Relaxed structures from a DFT study of Mn on Sc's site in Al3Sc (Pm-3m)

They can include metastable forms and reference structures, such as a clean host or a free molecule. Learned potentials proposed many of the starting structures, and made any amorphous part.

A periodic cell (Al81MnSc26, net moment 3 μB), relaxed in PBEsol:
108
Lattice="12.2129 0 0 0 12.2129 0 0 0 12.2129" pbc="T T T"
Mn 0 0 0
Sc 4.091 0 0
Sc 8.122 0 0
Al 1.987 1.987 0
Al 6.106 2.038 0
Al 10.225 1.987 0
Sc 0 4.091 0
Sc 4.066 4.066 0
Sc 8.147 4.066 0
Al 2.038 6.106 0
Al 6.106 6.106 0
Al 10.175 6.106 0
Sc 0 8.122 0
Sc 4.066 8.147 0
Sc 8.147 8.147 0
Al 1.987 10.225 0
Al 6.106 10.175 0
Al 10.225 10.225 0
Al 1.987 0 1.987
Al 6.106 0 2.038
Al 10.225 0 1.987
Al 0 1.987 1.987
Al 4.056 2.028 2.028
Al 8.157 2.028 2.028
Al 2.028 4.056 2.028
Al 6.106 4.072 2.033
Al 10.185 4.056 2.028
Al 0 6.106 2.038
Al 4.072 6.106 2.033
Al 8.14 6.106 2.033
Al 6.106 8.14 2.033
Al 2.028 8.157 2.028
Al 10.185 8.157 2.028
Al 0 10.225 1.987
Al 4.056 10.185 2.028
Al 8.157 10.185 2.028
Sc 0 0 4.091
Sc 4.066 0 4.066
Sc 8.147 0 4.066
Al 2.028 2.028 4.056
Al 6.106 2.033 4.072
Al 10.185 2.028 4.056
Sc 0 4.066 4.066
Sc 4.062 4.062 4.062
Sc 8.15 4.062 4.062
Al 2.033 6.106 4.072
Al 6.106 6.106 4.064
Al 10.18 6.106 4.072
Sc 0 8.147 4.066
Sc 4.062 8.15 4.062
Sc 8.15 8.15 4.062
Al 2.028 10.185 4.056
Al 6.106 10.18 4.072
Al 10.185 10.185 4.056
Al 2.038 0 6.106
Al 6.106 0 6.106
Al 10.175 0 6.106
Al 0 2.038 6.106
Al 4.072 2.033 6.106
Al 8.14 2.033 6.106
Al 2.033 4.072 6.106
Al 6.106 4.064 6.106
Al 10.18 4.072 6.106
Al 0 6.106 6.106
Al 4.064 6.106 6.106
Al 8.149 6.106 6.106
Al 2.033 8.14 6.106
Al 6.106 8.149 6.106
Al 10.18 8.14 6.106
Al 0 10.175 6.106
Al 4.072 10.18 6.106
Al 8.14 10.18 6.106
Sc 0 0 8.122
Sc 4.066 0 8.147
Sc 8.147 0 8.147
Al 6.106 2.033 8.14
Sc 0 4.066 8.147
Al 2.033 6.106 8.14
Al 6.106 6.106 8.149
Al 10.18 6.106 8.14
Sc 0 8.147 8.147
Al 6.106 10.18 8.14
Al 2.028 2.028 8.157
Al 10.185 2.028 8.157
Sc 4.062 4.062 8.15
Sc 8.15 4.062 8.15
Sc 4.062 8.15 8.15
Sc 8.15 8.15 8.15
Al 2.028 10.185 8.157
Al 10.185 10.185 8.157
Al 1.987 0 10.225
Al 6.106 0 10.175
Al 10.225 0 10.225
Al 0 1.987 10.225
Al 4.056 2.028 10.185
Al 8.157 2.028 10.185
Al 2.028 4.056 10.185
Al 6.106 4.072 10.18
Al 10.185 4.056 10.185
Al 0 6.106 10.175
Al 4.072 6.106 10.18
Al 8.14 6.106 10.18
Al 6.106 8.14 10.18
Al 2.028 8.157 10.185
Al 10.185 8.157 10.185
Al 0 10.225 10.225
Al 4.056 10.185 10.185
Al 8.157 10.185 10.185

A periodic cell (Al81MnSc26, net moment 3.6 μB), relaxed in r2SCAN:
108
Lattice="12.2589 0 0 0 12.2589 0 0 0 12.2589" pbc="T T T"
Mn 0 0 0
Sc 4.104 0 0
Sc 8.155 0 0
Al 2.005 2.005 0
Al 6.129 2.045 0
Al 10.254 2.005 0
Sc 0 4.104 0
Sc 4.083 4.083 0
Sc 8.176 4.083 0
Al 2.045 6.129 0
Al 6.129 6.129 0
Al 10.214 6.129 0
Sc 0 8.155 0
Sc 4.083 8.176 0
Sc 8.176 8.176 0
Al 6.129 10.214 0
Al 2.005 10.254 0
Al 10.254 10.254 0
Al 2.005 0 2.005
Al 6.129 0 2.045
Al 10.254 0 2.005
Al 0 2.005 2.005
Al 4.075 2.036 2.036
Al 8.184 2.036 2.036
Al 2.036 4.075 2.036
Al 6.129 4.087 2.042
Al 10.222 4.075 2.036
Al 0 6.129 2.045
Al 4.087 6.129 2.042
Al 8.172 6.129 2.042
Al 2.036 8.184 2.036
Al 6.129 8.172 2.042
Al 10.222 8.184 2.036
Al 4.075 10.222 2.036
Al 8.184 10.222 2.036
Al 0 10.254 2.005
Sc 0 0 4.104
Sc 4.083 0 4.083
Sc 8.176 0 4.083
Al 2.036 2.036 4.075
Al 6.129 2.042 4.087
Al 10.222 2.036 4.075
Sc 0 4.083 4.083
Sc 4.079 4.079 4.079
Sc 8.18 4.079 4.079
Al 2.042 6.129 4.087
Al 6.129 6.129 4.08
Al 10.217 6.129 4.087
Sc 0 8.176 4.083
Sc 4.079 8.18 4.079
Sc 8.18 8.18 4.079
Al 2.036 10.222 4.075
Al 6.129 10.217 4.087
Al 10.222 10.222 4.075
Al 2.045 0 6.129
Al 6.129 0 6.129
Al 10.214 0 6.129
Al 0 2.045 6.129
Al 4.087 2.042 6.129
Al 8.172 2.042 6.129
Al 2.042 4.087 6.129
Al 6.129 4.08 6.129
Al 10.217 4.087 6.129
Al 0 6.129 6.129
Al 4.08 6.129 6.129
Al 8.178 6.129 6.129
Al 2.042 8.172 6.129
Al 6.129 8.178 6.129
Al 10.217 8.172 6.129
Al 0 10.214 6.129
Al 4.087 10.217 6.129
Al 8.172 10.217 6.129
Sc 0 0 8.155
Sc 4.083 0 8.176
Sc 8.176 0 8.176
Al 2.036 2.036 8.184
Al 6.129 2.042 8.172
Al 10.222 2.036 8.184
Sc 0 4.083 8.176
Sc 4.079 4.079 8.18
Sc 8.18 4.079 8.18
Al 2.042 6.129 8.172
Al 6.129 6.129 8.178
Al 10.217 6.129 8.172
Sc 0 8.176 8.176
Sc 4.079 8.18 8.18
Sc 8.18 8.18 8.18
Al 2.036 10.222 8.184
Al 6.129 10.217 8.172
Al 10.222 10.222 8.184
Al 6.129 0 10.214
Al 4.075 2.036 10.222
Al 8.184 2.036 10.222
Al 2.036 4.075 10.222
Al 6.129 4.087 10.217
Al 10.222 4.075 10.222
Al 0 6.129 10.214
Al 4.087 6.129 10.217
Al 8.172 6.129 10.217
Al 2.036 8.184 10.222
Al 6.129 8.172 10.217
Al 10.222 8.184 10.222
Al 4.075 10.222 10.222
Al 8.184 10.222 10.222
Al 2.005 0 10.254
Al 10.254 0 10.254
Al 0 2.005 10.254
Al 0 10.254 10.254

A periodic cell (Al81MnSc26, net moment 3.3 μB), relaxed in RPBE:
108
Lattice="12.4127 0 0 0 12.4127 0 0 0 12.4127" pbc="T T T"
Mn 0 0 0
Sc 4.157 0 0
Sc 8.256 0 0
Al 2.023 2.023 0
Al 10.39 2.023 0
Al 6.206 2.071 0
Sc 4.134 4.134 0
Sc 8.279 4.134 0
Sc 0 4.157 0
Al 2.071 6.206 0
Al 6.206 6.206 0
Al 10.341 6.206 0
Sc 0 8.256 0
Sc 4.134 8.279 0
Sc 8.279 8.279 0
Al 6.206 10.341 0
Al 2.023 10.39 0
Al 10.39 10.39 0
Al 2.023 0 2.023
Al 10.39 0 2.023
Al 0 2.023 2.023
Al 0 10.39 2.023
Al 6.206 0 2.071
Al 4.124 2.061 2.061
Al 8.289 2.061 2.061
Al 2.061 4.124 2.061
Al 6.206 4.139 2.067
Al 10.351 4.124 2.061
Al 0 6.206 2.071
Al 4.139 6.206 2.067
Al 8.274 6.206 2.067
Al 2.061 8.289 2.061
Al 6.206 8.274 2.067
Al 10.351 8.289 2.061
Al 4.124 10.351 2.061
Al 8.289 10.351 2.061
Sc 4.134 0 4.134
Sc 8.279 0 4.134
Al 2.061 2.061 4.124
Al 6.206 2.067 4.139
Al 10.351 2.061 4.124
Sc 0 4.134 4.134
Sc 4.129 4.129 4.129
Sc 8.284 4.129 4.129
Al 2.067 6.206 4.139
Al 6.206 6.206 4.131
Al 10.346 6.206 4.139
Sc 0 8.279 4.134
Sc 4.129 8.284 4.129
Sc 8.284 8.284 4.129
Al 6.206 10.346 4.139
Al 2.061 10.351 4.124
Al 10.351 10.351 4.124
Sc 0 0 4.157
Al 2.071 0 6.206
Al 6.206 0 6.206
Al 10.341 0 6.206
Al 0 2.071 6.206
Al 4.139 2.067 6.206
Al 8.274 2.067 6.206
Al 2.067 4.139 6.206
Al 6.206 4.131 6.206
Al 10.346 4.139 6.206
Al 0 6.206 6.206
Al 4.131 6.206 6.206
Al 8.282 6.206 6.206
Al 2.067 8.274 6.206
Al 6.206 8.282 6.206
Al 10.346 8.274 6.206
Al 0 10.341 6.206
Al 4.139 10.346 6.206
Al 8.274 10.346 6.206
Sc 0 0 8.256
Sc 4.134 0 8.279
Sc 8.279 0 8.279
Al 2.061 2.061 8.289
Al 6.206 2.067 8.274
Al 10.351 2.061 8.289
Sc 0 4.134 8.279
Sc 4.129 4.129 8.284
Sc 8.284 4.129 8.284
Al 2.067 6.206 8.274
Al 6.206 6.206 8.282
Al 10.346 6.206 8.274
Sc 0 8.279 8.279
Sc 4.129 8.284 8.284
Sc 8.284 8.284 8.284
Al 6.206 10.346 8.274
Al 2.061 10.351 8.289
Al 10.351 10.351 8.289
Al 6.206 0 10.341
Al 6.206 4.139 10.346
Al 0 6.206 10.341
Al 4.139 6.206 10.346
Al 8.274 6.206 10.346
Al 6.206 8.274 10.346
Al 2.023 0 10.39
Al 10.39 0 10.39
Al 0 2.023 10.39
Al 4.124 2.061 10.351
Al 8.289 2.061 10.351
Al 2.061 4.124 10.351
Al 10.351 4.124 10.351
Al 2.061 8.289 10.351
Al 10.351 8.289 10.351
Al 0 10.39 10.39
Al 4.124 10.351 10.351
Al 8.289 10.351 10.351
